Relaxed structures from a DFT study of Cr on Zr's site in free-standing monolayer 1T-ZrS2

They can include metastable forms and reference structures, such as a clean host or a free molecule. Learned potentials proposed many of the starting structures, and made any amorphous part.

A slab (CrS72Zr35, charge +2, net moment 2 μB), relaxed in r2SCAN+rVV10:
108
Lattice="22.0701 0 0 -11.035 19.1132 0 0 0 19" pbc="T T F"
S 12.836 13.775 7.836
S -5.51 13.781 7.921
S -7.265 17.107 7.915
S -3.673 10.582 8.006
S 0.01 10.568 8.045
S 11.008 10.623 8.035
S 14.692 10.621 8.002
S -1.819 13.785 7.973
S 1.848 13.78 8.014
S 5.498 13.784 8.027
S 9.151 13.783 7.974
S -3.623 17.045 7.983
S 0.025 17.018 8.016
S 3.671 17.011 8.034
S 7.279 17.043 8.003
S 10.854 17.195 7.962
S 5.601 1.149 8.072
S 9.238 1.112 8.075
S 12.889 1.093 8.07
S 16.546 1.092 8.058
S 20.22 1.077 8.103
S 18.409 4.218 8.137
S 11.027 4.26 8.128
S 14.701 4.253 8.1
S 1.835 7.347 8.144
S -1.819 7.367 8.091
S 9.175 7.423 8.118
S 12.854 7.434 8.077
S 16.544 7.417 8.06
S 3.671 10.571 8.078
S 7.331 10.591 8.079
S 7.336 4.245 8.184
S 5.487 7.372 8.152
S 0.083 4.1 8.285
S 3.561 4.118 8.319
S 1.639 0.672 8.657
Zr 12.829 15.907 9.043
Zr -5.486 15.877 9.303
Zr 9.168 15.931 9.315
Zr -3.664 12.726 9.399
Zr 0.005 12.718 9.443
Zr -7.358 12.751 9.398
Zr 11 12.756 9.429
Zr -1.813 15.897 9.398
Zr 1.842 15.902 9.44
Zr 4.036 -0.001 9.498
Zr 7.516 0 9.497
Zr 11.081 0 9.5
Zr 14.677 0 9.503
Zr 18.265 -0.001 9.505
Cr 21.577 0 9.502
Zr 14.697 6.394 9.519
Zr 18.365 6.365 9.523
Zr -1.85 9.546 9.481
Zr 1.828 9.531 9.523
Zr 5.507 9.554 9.541
Zr 9.185 9.566 9.518
Zr 12.863 9.582 9.475
Zr 16.542 9.558 9.458
Zr 3.662 12.718 9.482
Zr 7.33 12.747 9.48
Zr 5.496 15.895 9.452
Zr 9.222 3.216 9.601
Zr 12.877 3.211 9.563
Zr 16.531 3.217 9.553
Zr -0.035 6.357 9.571
Zr 3.677 6.362 9.601
Zr 7.371 6.387 9.599
Zr 11.04 6.395 9.555
Zr 5.549 3.235 9.694
Zr 20.203 3.182 9.692
Zr 1.796 3.206 9.957
S -9.394 18.439 10.343
S -7.473 14.994 10.679
S 11.12 15.011 10.717
S -5.547 11.74 10.846
S -3.7 14.867 10.813
S -3.704 8.523 10.921
S 14.706 8.542 10.922
S -1.861 11.69 10.88
S 1.818 11.678 10.923
S 5.508 11.694 10.94
S 9.217 11.744 10.91
S 12.871 11.765 10.855
S -0.01 14.852 10.871
S 3.665 14.858 10.903
S 7.374 14.894 10.868
S -5.434 17.964 10.924
S -1.799 18 10.923
S 1.852 18.019 10.933
S 5.51 18.02 10.948
S 9.186 18.035 10.904
S -0.178 1.917 11.041
S 7.412 2.067 11.013
S 11.059 2.094 10.985
S 14.705 2.102 10.971
S 18.314 2.07 11.003
S -1.883 5.331 11.029
S 9.215 5.327 11.026
S 12.882 5.333 10.987
S 16.533 5.329 10.976
S -0.027 8.49 10.964
S 3.657 8.492 10.997
S 7.362 8.529 10.992
S 11.045 8.544 10.954
S 3.772 2.004 11.083
S 5.525 5.331 11.076
S 1.801 5.338 11.164

A slab (CrS72Zr35, charge +2, net moment 2 μB), relaxed in r2SCAN+rVV10:
108
Lattice="22.0701 0 0 -11.035 19.1132 0 0 0 19" pbc="T T F"
S 1.739 1.004 7.91
S 5.58 1.091 7.922
S 3.736 4.287 7.918
S -0.03 4.207 8.036
S 7.442 4.295 8.007
S 18.271 4.327 8.017
S 5.527 7.437 8.049
S 12.884 13.658 8.014
S 5.526 13.806 8.029
S -7.405 16.985 8.038
S 3.683 16.998 8.033
S 7.385 17.006 8.005
S 9.203 1.067 8.055
S 12.877 1.094 8.08
S 16.559 1.108 8.077
S 20.356 1.072 8.08
S 11.077 4.28 8.113
S -1.877 7.425 8.128
S 1.827 7.422 8.052
S 9.247 7.452 8.11
S -0.015 10.612 8.082
S 3.675 10.611 8.052
S 7.387 10.607 8.073
S -5.543 13.777 8.13
S -1.854 13.798 8.085
S 1.827 13.799 8.056
S 9.24 13.79 8.073
S -3.694 16.986 8.059
S -0.01 16.993 8.059
S 11.107 17.096 8.082
S 14.722 4.281 8.167
S 12.901 7.447 8.202
S 16.54 7.438 8.195
S -3.706 10.604 8.15
S 11.07 10.609 8.163
S 14.712 10.605 8.194
Zr 3.729 0.101 9.235
Zr 1.953 3.181 9.231
Cr 10.96 19.071 9.203
Zr 20.017 3.31 9.266
Zr 12.875 15.678 9.262
Zr 5.576 3.22 9.374
Zr 7.388 0.003 9.495
Zr 11.051 -0.001 9.495
Zr 9.212 3.193 9.501
Zr 0.021 6.357 9.497
Zr 3.697 6.399 9.487
Zr 7.371 6.382 9.497
Zr -1.816 9.568 9.539
Zr 1.841 9.555 9.495
Zr 5.524 9.572 9.487
Zr 0.008 12.748 9.523
Zr 3.676 12.742 9.481
Zr -3.658 12.757 9.541
Zr 7.347 12.757 9.463
Zr -1.841 15.931 9.502
Zr 1.837 15.927 9.485
Zr 5.519 15.929 9.456
Zr -5.521 15.954 9.502
Zr 9.19 15.95 9.476
Zr 3.686 19.098 9.469
Zr 7.374 19.097 9.476
Zr 12.851 3.188 9.567
Zr 16.472 3.166 9.614
Zr -3.698 6.446 9.639
Zr 11.041 6.375 9.604
Zr 9.186 9.536 9.562
Zr -5.517 9.557 9.628
Zr -7.302 12.687 9.638
Zr 10.977 12.681 9.609
Zr 14.702 6.371 9.667
Zr 12.868 9.547 9.666
S 3.737 2.16 10.75
S 1.851 5.179 10.842
S -5.628 18.127 10.847
S 9.318 18.122 10.759
S 0.504 1.484 10.939
S 7.333 2.138 10.889
S 18.492 2.146 10.887
S -1.815 5.19 10.912
S 5.517 5.285 10.885
S 3.68 8.474 10.929
S 1.855 11.676 10.936
S 5.522 11.693 10.918
S -7.451 14.946 10.911
S 0.004 14.881 10.94
S 3.701 14.878 10.907
S 7.378 14.896 10.905
S 11.106 14.94 10.883
S 1.852 18.048 10.924
S -1.858 18.064 10.936
S 5.555 18.053 10.907
S -9.501 18.81 10.94
S 11.02 2.106 10.965
S 14.711 2.076 10.999
S 9.167 5.295 10.971
S 0.024 8.456 10.951
S 7.333 8.493 10.959
S -1.823 11.689 10.977
S 9.153 11.702 10.993
S 12.864 11.711 11.048
S -3.702 14.905 10.955
S 12.857 5.284 11.053
S 16.575 5.286 11.05
S -3.642 8.506 11.055
S 11.003 8.494 11.051
S 14.727 8.503 11.09
S -5.491 11.706 11.055

A slab (CrS72Zr35, charge +2, net moment 2 μB), relaxed in r2SCAN+rVV10:
108
Lattice="22.0701 0 0 -11.035 19.1132 0 0 0 19" pbc="T T F"
S 5.635 1.151 7.734
S 3.755 4.296 7.817
S 12.853 13.636 7.813
S -7.418 17.01 7.835
S 20.272 1.035 7.894
S 9.205 1.087 7.932
S 16.513 1.097 7.928
S -0.017 4.21 7.896
S 7.414 4.287 7.924
S 18.29 4.294 7.882
S 1.826 7.429 7.93
S 5.535 7.445 7.945
S -0.015 10.611 7.95
S 3.672 10.619 7.946
S -5.546 13.771 7.932
S -1.849 13.792 7.93
S 1.827 13.797 7.941
S 5.514 13.808 7.935
S -3.678 17.003 7.889
S -0.006 16.995 7.928
S 3.674 16.988 7.927
S 7.357 16.982 7.89
S 1.674 0.979 7.952
S 12.861 1.091 7.953
S 11.054 4.28 7.996
S 14.701 4.276 8.014
S -1.872 7.413 7.982
S 9.229 7.445 7.997
S 16.543 7.42 8.033
S -3.703 10.596 7.983
S 7.375 10.617 7.968
S 11.047 10.6 8.017
S 14.701 10.592 8.015
S 9.212 13.798 7.952
S 11.073 17.18 8.029
S 12.882 7.439 8.053
Zr 3.848 0.157 8.965
Zr 12.843 15.68 9.025
Zr 1.971 3.227 9.113
Zr 20.047 3.232 9.126
Zr 18.398 0.002 9.298
Cr 21.92 0.063 9.275
Zr 5.601 3.268 9.344
Zr -5.543 15.946 9.283
Zr -1.848 15.916 9.343
Zr 9.206 15.972 9.338
Zr 9.223 3.198 9.407
Zr 12.856 3.187 9.435
Zr 16.477 3.163 9.449
Zr -0.002 6.347 9.374
Zr 3.681 6.431 9.359
Zr 7.379 6.407 9.402
Zr 9.183 9.55 9.441
Zr 16.551 9.545 9.449
Zr -1.828 9.558 9.394
Zr 1.828 9.562 9.377
Zr 5.518 9.588 9.378
Zr -7.316 12.687 9.441
Zr 0.001 12.744 9.395
Zr -3.671 12.752 9.37
Zr 3.671 12.751 9.383
Zr 7.339 12.776 9.369
Zr 1.833 15.923 9.369
Zr 5.518 15.938 9.373
Zr -3.608 19.101 9.352
Zr 0.027 19.109 9.367
Zr 3.683 19.093 9.359
Zr -3.691 6.411 9.488
Zr 11.045 6.377 9.485
Zr 14.704 6.369 9.504
Zr 12.867 9.546 9.504
Zr 10.971 12.687 9.454
S 3.704 2.077 10.611
S -5.659 18.137 10.639
S 18.455 2.138 10.749
S 1.857 5.203 10.727
S 11.129 14.935 10.722
S -7.469 14.962 10.689
S 9.2 18.11 10.717
S 7.333 2.116 10.786
S 11.022 2.103 10.848
S -1.817 5.176 10.77
S 5.503 5.301 10.801
S 0.006 8.456 10.818
S 3.669 8.482 10.817
S -1.852 11.688 10.825
S 1.833 11.675 10.822
S 5.514 11.695 10.821
S -3.737 14.91 10.769
S -0.024 14.878 10.807
S 3.679 14.878 10.809
S 7.383 14.904 10.801
S -1.871 18.049 10.801
S 1.83 18.047 10.811
S 5.535 18.069 10.786
S 0.203 1.933 10.895
S 14.708 2.09 10.861
S 9.171 5.302 10.867
S 12.865 5.289 10.915
S 16.568 5.282 10.894
S -3.658 8.496 10.89
S 7.332 8.501 10.855
S 11.012 8.504 10.915
S 14.727 8.505 10.924
S -5.51 11.709 10.868
S 9.167 11.706 10.87
S 12.874 11.718 10.876
S 0.967 0.103 11.266

A slab (CrS72Zr35, charge +2, net moment 4 μB), relaxed in r2SCAN+rVV10:
108
Lattice="22.0701 0 0 -11.035 19.1132 0 0 0 19" pbc="T T F"
S 5.652 1.168 7.735
S 20.217 1.061 7.771
S 18.267 4.315 7.829
S 12.85 13.625 7.786
S -7.407 17.015 7.809
S 9.211 1.094 7.937
S 16.497 1.097 7.895
S 0.011 4.208 7.883
S 3.747 4.289 7.856
S 1.839 7.423 7.949
S -5.539 13.768 7.912
S -1.84 13.79 7.924
S 1.835 13.794 7.946
S 5.515 13.803 7.942
S 9.206 13.778 7.933
S -3.666 17.007 7.879
S 0.002 16.996 7.927
S 3.677 16.987 7.925
S 7.352 16.979 7.866
S 1.681 0.965 7.973
S 12.863 1.091 7.951
S 7.406 4.289 7.954
S 11.045 4.282 8.006
S 14.684 4.282 7.994
S -1.862 7.417 7.969
S 5.53 7.435 7.98
S 9.218 7.441 8.019
S 16.535 7.426 8.013
S -3.698 10.595 7.971
S -0.004 10.607 7.954
S 3.676 10.612 7.965
S 7.37 10.609 7.986
S 11.039 10.593 8.017
S 14.696 10.589 8.002
S 11.066 17.167 7.971
S 12.87 7.439 8.05
Zr 3.869 0.155 8.951
Zr 20.038 3.235 9.039
Zr 12.839 15.682 8.977
Zr 1.969 3.206 9.145
Zr 18.407 0.026 9.237
Cr 21.836 0.082 9.189
Zr -5.54 15.943 9.259
Zr -1.843 15.914 9.336
Zr 9.219 15.964 9.273
Zr 9.226 3.199 9.426
Zr 12.857 3.188 9.433
Zr 16.475 3.169 9.407
Zr 5.604 3.265 9.38
Zr -0.005 6.342 9.371
Zr 3.675 6.423 9.399
Zr 7.377 6.406 9.437
Zr 16.551 9.546 9.433
Zr -1.828 9.557 9.388
Zr 1.828 9.558 9.394
Zr 5.517 9.584 9.403
Zr -7.315 12.69 9.42
Zr 0.004 12.742 9.396
Zr 10.975 12.687 9.443
Zr -3.668 12.751 9.358
Zr 3.674 12.75 9.394
Zr 7.337 12.776 9.38
Zr 1.838 15.922 9.368
Zr 5.525 15.941 9.373
Zr -3.599 19.1 9.351
Zr 0.032 19.109 9.367
Zr 3.687 19.092 9.358
Zr -3.692 6.411 9.46
Zr 11.045 6.379 9.499
Zr 14.704 6.373 9.489
Zr 12.868 9.548 9.498
Zr 9.182 9.55 9.457
S 3.704 2.05 10.629
S -5.653 18.128 10.627
S 18.462 2.15 10.691
S -1.832 5.155 10.729
S 1.839 5.19 10.748
S 11.131 14.947 10.685
S -7.476 14.966 10.655
S 9.216 18.123 10.679
S 7.34 2.103 10.804
S 14.721 2.098 10.845
S 5.502 5.295 10.838
S -0.003 8.448 10.82
S 3.665 8.484 10.845
S -1.854 11.686 10.819
S 1.832 11.677 10.832
S 5.517 11.701 10.837
S -3.738 14.909 10.754
S -0.021 14.879 10.805
S 3.686 14.884 10.812
S 7.405 14.918 10.783
S -1.864 18.044 10.799
S 1.839 18.048 10.81
S 5.561 18.085 10.761
S 0.112 1.925 10.905
S 11.031 2.1 10.854
S 9.178 5.299 10.89
S 12.874 5.289 10.914
S 16.57 5.278 10.867
S -3.662 8.491 10.873
S 7.336 8.505 10.881
S 11.02 8.508 10.924
S 14.73 8.505 10.913
S -5.513 11.711 10.851
S 9.176 11.714 10.873
S 12.877 11.725 10.863
S 0.886 0.107 11.265

A slab (CrS72Zr35, net moment 2 μB), relaxed in r2SCAN+rVV10:
108
Lattice="22.0701 0 0 -11.035 19.1132 0 0 0 19" pbc="T T F"
S 5.499 1.043 8.041
S 3.654 4.239 8.037
S 7.355 4.245 8.026
S 11.037 4.242 8.033
S 14.718 4.244 8.035
S 18.415 4.238 8.048
S 5.504 7.438 8.048
S 9.193 7.437 8.03
S 12.88 7.436 8.034
S 11.036 10.624 8.031
S 9.191 13.831 8.049
S 12.879 13.829 8.047
S 1.748 1.008 8.075
S 9.192 1.046 8.054
S 12.88 1.047 8.058
S 16.571 1.044 8.052
S 20.319 1.008 8.081
S -0.003 4.249 8.054
S -1.829 7.435 8.078
S 1.826 7.436 8.074
S 16.567 7.436 8.055
S -3.669 10.625 8.081
S -0.001 10.623 8.094
S 3.668 10.627 8.081
S 7.347 10.632 8.053
S 14.723 10.63 8.055
S -5.511 13.815 8.081
S -1.838 13.804 8.096
S 1.838 13.804 8.098
S 5.511 13.816 8.084
S -7.355 16.987 8.057
S -3.684 16.978 8.08
S 0.001 16.978 8.084
S 3.684 16.979 8.086
S 7.354 16.988 8.064
S 11.034 17.091 8.08
Zr 5.491 3.17 9.449
Zr 3.591 0 9.487
Zr 7.326 0 9.497
Zr 11.035 0 9.505
Zr 14.745 0 9.505
Zr 18.479 0 9.496
Zr -1.795 3.11 9.491
Zr 1.795 3.11 9.483
Zr 9.187 3.18 9.47
Zr 12.883 3.18 9.475
Zr 16.579 3.171 9.462
Zr -3.662 6.344 9.499
Zr 0 6.341 9.53
Zr 3.663 6.344 9.489
Zr 7.348 6.366 9.466
Zr 11.035 6.371 9.465
Zr 14.723 6.367 9.474
Zr -1.84 9.547 9.53
Zr 1.84 9.547 9.528
Zr -5.517 9.556 9.502
Zr 5.517 9.556 9.499
Zr 9.195 9.567 9.471
Zr 12.875 9.567 9.473
Zr -3.687 12.746 9.531
Zr 0 12.742 9.541
Zr 3.688 12.746 9.534
Zr -7.372 12.769 9.5
Zr 7.372 12.769 9.501
Zr 11.035 12.772 9.457
Zr -5.543 15.943 9.537
Zr -1.848 15.933 9.532
Zr 1.847 15.933 9.536
Zr 5.543 15.943 9.543
Zr -9.24 16.003 9.492
Zr 9.239 16.003 9.496
Cr -11.034 19.111 9.49
S 0.004 2.02 10.898
S 3.677 2.124 10.92
S 7.345 2.136 10.914
S 11.033 2.137 10.923
S 14.722 2.135 10.923
S 18.395 2.124 10.931
S -1.84 5.28 10.942
S 1.844 5.279 10.937
S 5.521 5.296 10.91
S 9.195 5.31 10.907
S 12.872 5.311 10.911
S 16.549 5.298 10.92
S -3.688 8.481 10.947
S 3.688 8.479 10.942
S 7.366 8.487 10.919
S 11.034 8.494 10.909
S 14.703 8.49 10.923
S -5.535 11.679 10.948
S 5.535 11.677 10.948
S 9.21 11.682 10.919
S 12.86 11.683 10.919
S -7.385 14.878 10.945
S 7.386 14.877 10.949
S 11.037 14.867 10.929
S -9.285 18.104 10.901
S -5.543 18.071 10.943
S -1.848 18.068 10.948
S 9.289 18.104 10.905
S 0.001 8.485 10.965
S -1.846 11.677 10.972
S 1.844 11.675 10.972
S -3.687 14.871 10.969
S -0.002 14.872 10.974
S 3.685 14.869 10.973
S 1.845 18.067 10.952
S 5.542 18.07 10.951

A slab (CrS72Zr35, net moment 4 μB), relaxed in r2SCAN+rVV10:
108
Lattice="22.0701 0 0 -11.035 19.1132 0 0 0 19" pbc="T T F"
S 5.503 1.045 8.045
S 9.197 1.052 8.05
S 16.581 1.051 8.047
S 3.66 4.241 8.038
S 7.36 4.249 8.026
S 18.421 4.245 8.048
S 11.044 4.25 8.034
S 14.725 4.254 8.037
S 5.512 7.441 8.046
S 9.203 7.443 8.037
S 12.887 7.445 8.046
S 11.046 10.63 8.049
S 1.757 1.011 8.082
S 20.329 1.012 8.084
S 12.887 1.055 8.051
S 0.005 4.252 8.054
S -1.824 7.438 8.078
S 1.831 7.437 8.069
S 16.571 7.443 8.064
S -3.667 10.629 8.088
S 0.003 10.624 8.086
S 3.677 10.628 8.071
S 7.36 10.635 8.056
S 14.728 10.635 8.073
S -5.509 13.817 8.094
S -1.837 13.806 8.093
S 1.844 13.807 8.084
S 5.523 13.819 8.077
S 9.204 13.833 8.059
S 12.886 13.832 8.067
S -7.35 16.987 8.071
S -3.683 16.98 8.082
S 0.004 16.983 8.074
S 3.694 16.984 8.074
S 7.367 16.992 8.063
S 11.044 17.095 8.093
Cr 0.006 0.004 9.498
Zr 3.597 0.003 9.496
Zr 7.333 0.004 9.497
Zr 11.042 0.005 9.496
Zr 14.752 0.004 9.495
Zr 18.485 0.004 9.495
Zr -1.79 3.114 9.49
Zr 1.801 3.114 9.487
Zr 5.496 3.173 9.451
Zr 9.193 3.184 9.467
Zr 12.889 3.184 9.473
Zr 16.585 3.175 9.46
Zr -3.655 6.348 9.502
Zr 0.007 6.346 9.53
Zr 3.669 6.348 9.486
Zr 7.354 6.369 9.467
Zr 11.042 6.375 9.473
Zr 14.729 6.371 9.483
Zr -5.511 9.56 9.516
Zr -1.833 9.551 9.529
Zr 1.847 9.551 9.518
Zr 5.525 9.56 9.495
Zr 9.202 9.57 9.481
Zr 12.882 9.57 9.492
Zr 0.007 12.746 9.53
Zr -7.365 12.773 9.52
Zr -3.681 12.75 9.539
Zr 3.695 12.75 9.52
Zr 7.38 12.773 9.504
Zr 11.042 12.775 9.478
Zr -5.536 15.947 9.548
Zr -1.84 15.938 9.527
Zr 1.854 15.938 9.52
Zr 5.55 15.946 9.534
Zr -9.234 16.006 9.511
Zr 9.246 16.007 9.503
S 0.007 2.026 10.903
S 3.684 2.132 10.926
S 7.353 2.14 10.913
S 11.04 2.138 10.919
S 14.729 2.136 10.918
S 18.401 2.129 10.93
S -1.832 5.285 10.943
S 1.851 5.285 10.937
S 5.526 5.301 10.91
S 9.199 5.312 10.909
S 12.879 5.31 10.917
S 16.557 5.298 10.924
S 3.693 8.484 10.936
S 7.368 8.49 10.921
S 11.038 8.495 10.922
S 14.712 8.49 10.938
S 5.536 11.681 10.943
S 9.211 11.685 10.93
S 12.867 11.686 10.939
S 7.386 14.882 10.949
S 11.039 14.874 10.946
S -9.28 18.113 10.913
S -5.532 18.078 10.95
S -1.838 18.071 10.943
S 1.852 18.069 10.94
S 5.546 18.073 10.943
S 9.291 18.111 10.911
S -3.675 8.484 10.953
S 0.011 8.49 10.961
S -5.522 11.682 10.962
S -1.831 11.681 10.97
S 1.852 11.68 10.96
S -7.375 14.884 10.962
S -3.673 14.876 10.974
S 0.01 14.876 10.963
S 3.69 14.873 10.96

A slab (CrS72Zr35, charge +1, net moment 3 μB), relaxed in r2SCAN+rVV10:
108
Lattice="22.0701 0 0 -11.035 19.1132 0 0 0 19" pbc="T T F"
S 18.268 4.332 7.949
S 12.886 13.654 7.948
S 1.782 1.028 7.975
S 5.565 1.087 7.997
S 16.53 1.096 8.024
S 20.331 1.061 7.98
S 3.725 4.275 7.994
S 7.431 4.29 8.033
S 5.505 13.804 8.047
S 9.214 13.769 8.023
S 3.672 16.98 8.048
S 7.35 16.986 7.962
S 11.085 17.077 7.981
S 9.193 1.058 8.08
S 12.865 1.076 8.072
S 0.022 4.209 8.05
S 11.062 4.27 8.092
S 14.709 4.278 8.107
S -1.854 7.426 8.123
S 1.833 7.419 8.093
S 5.514 7.433 8.077
S 9.23 7.445 8.091
S 12.893 7.443 8.146
S 16.55 7.439 8.146
S -3.689 10.613 8.136
S -0.004 10.617 8.109
S 3.667 10.613 8.086
S 7.365 10.604 8.07
S 11.059 10.599 8.107
S 14.718 10.614 8.146
S -5.53 13.796 8.125
S -1.843 13.803 8.111
S 1.825 13.797 8.095
S -7.379 17.028 8.052
S -3.694 16.991 8.096
S -0.011 16.983 8.089
Zr 20.022 3.259 9.161
Zr 12.834 15.709 9.16
Zr 3.702 0.099 9.342
Zr 1.937 3.157 9.34
Cr 10.993 19.089 9.292
Zr 18.477 0.006 9.372
Zr 5.565 3.214 9.423
Zr 9.243 15.999 9.373
Zr 7.381 0.004 9.538
Zr 9.209 3.191 9.511
Zr 12.854 3.181 9.529
Zr 16.479 3.155 9.535
Zr 0.011 6.336 9.532
Zr 3.694 6.391 9.535
Zr 7.368 6.38 9.51
Zr 1.842 9.548 9.534
Zr 9.181 9.542 9.527
Zr -1.817 9.561 9.542
Zr 5.526 9.577 9.506
Zr 3.683 12.749 9.521
Zr 10.972 12.694 9.534
Zr -3.663 12.76 9.543
Zr 7.352 12.783 9.462
Zr -1.846 15.935 9.537
Zr 1.847 15.929 9.523
Zr 5.547 15.945 9.484
Zr -5.543 15.955 9.535
Zr 0.021 19.111 9.51
Zr 3.711 19.089 9.463
Zr -3.689 6.425 9.603
Zr 11.044 6.376 9.566
Zr 14.706 6.369 9.602
Zr 12.868 9.552 9.602
Zr 16.55 9.555 9.58
Zr -7.315 12.705 9.603
Zr 0.01 12.748 9.564
S 18.488 2.149 10.815
S 3.768 2.177 10.84
S 11.105 14.936 10.814
S 9.285 18.103 10.756
S 7.357 2.144 10.929
S -1.839 5.152 10.871
S 1.843 5.204 10.906
S 5.535 5.301 10.927
S 5.537 11.694 10.937
S -7.494 14.945 10.871
S 3.709 14.883 10.938
S 7.415 14.907 10.875
S -5.608 18.108 10.908
S 1.861 18.061 10.94
S 5.583 18.081 10.875
S 11.039 2.118 10.963
S 14.725 2.094 10.96
S 9.188 5.305 10.967
S 12.868 5.291 11.006
S 16.566 5.277 10.991
S -3.661 8.491 11.024
S 0.008 8.455 10.973
S 3.686 8.482 10.966
S 7.353 8.502 10.961
S 11.015 8.499 11.006
S 14.72 8.499 11.033
S -5.512 11.697 11.024
S -1.839 11.68 10.99
S 1.854 11.674 10.974
S 9.176 11.705 10.958
S 12.852 11.707 10.991
S -3.709 14.892 10.976
S 0.002 14.881 10.976
S -1.847 18.065 10.969
S 0.53 1.51 11.05
S -9.465 18.82 11.052

A slab (CrS72Zr35, charge +1, net moment 1 μB), relaxed in r2SCAN+rVV10:
108
Lattice="22.0701 0 0 -11.035 19.1132 0 0 0 19" pbc="T T F"
S 3.655 4.236 8.048
S 7.352 4.244 8.034
S 11.036 4.243 8.036
S 14.72 4.245 8.038
S 5.505 7.434 8.049
S 9.194 7.436 8.034
S 12.881 7.436 8.037
S 7.351 10.63 8.05
S 11.037 10.626 8.035
S 9.196 13.832 8.048
S 1.75 1.009 8.086
S 5.496 1.046 8.052
S 9.191 1.049 8.054
S 16.576 1.049 8.05
S 20.324 1.01 8.085
S 12.88 1.051 8.053
S 0 4.246 8.06
S 18.417 4.236 8.052
S -1.828 7.431 8.075
S 1.828 7.431 8.072
S 16.566 7.435 8.055
S -3.67 10.625 8.076
S 0 10.62 8.082
S 3.671 10.624 8.07
S 14.723 10.631 8.055
S -5.513 13.818 8.079
S -1.839 13.805 8.085
S 1.839 13.805 8.082
S 5.515 13.817 8.072
S 12.878 13.832 8.051
S -7.356 16.991 8.065
S -3.687 16.98 8.079
S -0.001 16.981 8.075
S 3.687 16.982 8.074
S 7.359 16.991 8.059
S 11.037 17.095 8.086
Cr -0.001 0.001 9.498
Zr 3.593 0.001 9.5
Zr 7.325 0.001 9.5
Zr 11.034 0.001 9.499
Zr 14.743 0.001 9.496
Zr 18.477 0 9.496
Zr -1.795 3.113 9.499
Zr 1.799 3.113 9.495
Zr 5.494 3.172 9.465
Zr 9.189 3.181 9.474
Zr 12.883 3.181 9.476
Zr 16.579 3.172 9.467
Zr -3.664 6.346 9.499
Zr 0.001 6.343 9.531
Zr 3.664 6.347 9.495
Zr 7.349 6.368 9.472
Zr 11.036 6.372 9.47
Zr 14.723 6.368 9.479
Zr -1.839 9.547 9.522
Zr 1.841 9.548 9.519
Zr -5.518 9.558 9.501
Zr 5.519 9.557 9.494
Zr 9.197 9.567 9.473
Zr 12.876 9.567 9.475
Zr -3.686 12.746 9.525
Zr 0 12.743 9.527
Zr 3.688 12.747 9.518
Zr -7.372 12.77 9.501
Zr 7.372 12.768 9.495
Zr 11.036 12.772 9.465
Zr -5.54 15.942 9.539
Zr -1.845 15.934 9.525
Zr 1.849 15.934 9.521
Zr 5.544 15.943 9.53
Zr -9.237 16.004 9.499
Zr 9.24 16.001 9.496
S 0.002 2.019 10.909
S 3.676 2.125 10.935
S 7.349 2.134 10.922
S 11.035 2.134 10.925
S 14.722 2.132 10.923
S 18.396 2.122 10.936
S -1.84 5.282 10.946
S 1.844 5.283 10.944
S 5.521 5.3 10.92
S 9.196 5.311 10.913
S 12.874 5.31 10.915
S 16.551 5.299 10.924
S -3.685 8.483 10.945
S 3.687 8.484 10.94
S 7.365 8.491 10.92
S 11.035 8.496 10.913
S 14.706 8.492 10.926
S -5.53 11.68 10.946
S 5.532 11.68 10.94
S 9.207 11.684 10.92
S 12.862 11.684 10.923
S -7.383 14.878 10.949
S 7.383 14.877 10.944
S 11.035 14.869 10.935
S -9.286 18.104 10.911
S -5.539 18.07 10.949
S -1.844 18.065 10.945
S 1.848 18.065 10.943
S 5.541 18.068 10.944
S 9.288 18.105 10.909
S 0.002 8.489 10.96
S -1.841 11.678 10.963
S 1.846 11.678 10.959
S -3.682 14.87 10.966
S 0.002 14.871 10.962
S 3.685 14.869 10.96
